Computed properties of SnTi2Te6 (C2/m)

This crystal was modelled from SnPt2Se6 (C2/m; itself a constructed crystal) by replacing Pt by Ti, then replacing Se by Te.

Method
r2SCAN+rVV10: meta-GGA DFT (our DFT code), gave the structure
rVV10: plane-wave DFT (our DFT code), relaxed for itself
LDA: plane-wave DFT (VASP), at the r2SCAN+rVV10 geometry

Computing times, on virtual CPUs of a shared AMD EPYC server
Method | k-points | One run
r2SCAN+rVV10 (our DFT code) | 8×8×3 | 50 s on 2 CPUs
rVV10 (our DFT code) | 8×8×3 | 65 s on 1 CPU
LDA (VASP) | 8×8×3 | not given
revTPSS (VASP) | 8×8×3 | not given
HLE17 (VASP) | 8×8×3 | not given
HSE06 (VASP) | 5×5×2 | not given
One run is the wall time to compute the 9-atom cell from scratch, at fixed geometry with those k-points, plus any analysis of its bands, orbitals and charges, which differs between methods.

The density of states is a broadened average over interpolated bands, and can be 20% or more from the value at the Fermi level itself.

Properties
Property | r2SCAN+rVV10 | rVV10 | LDA
Formation energy (eV/atom) | −0.577 | −0.435 | n/a
Volume per atom (Å³) | 29.98 | 30.76 | n/a
Bulk modulus (GPa) | n/a | 30 | n/a
Density of states at E_F (states/eV per atom) | 0.41 | 0.53 | 0.50
Shear modulus (GPa) | n/a | 10 | n/a
Highest phonon at Γ (cm⁻¹) | 249 | 228 | n/a

It has no band gap in r2SCAN+rVV10, and the states at the Fermi level are mainly Te p and Ti d. With 11×11×4 k-points in place of 8×8×3, r2SCAN+rVV10 gives a density of states at E_F of 0.45 states/eV per atom. Local-orbital LDA in the program SIESTA disagrees on the volume per atom, giving 27.46 Å³.

Stability
At 0 K, r2SCAN+rVV10 finds no imaginary vibration at the zone centre.

Structure
data_SnTi2Te6
_symmetry_space_group_name_H-M 'C2/m'
_symmetry_Int_Tables_number 12
_cell_length_a 13.726
_cell_length_b 3.855
_cell_length_c 11.475
_cell_angle_alpha 90
_cell_angle_beta 117.28
_cell_angle_gamma 90
loop_
_atom_site_label
_atom_site_fract_x
_atom_site_fract_y
_atom_site_fract_z
Te1 0.0096 0 0.265
Te2 0.3368 0 0.4187
Te3 0.6814 0 0.1089
Sn1 0 0 0
Ti1 0.3272 0 0.6529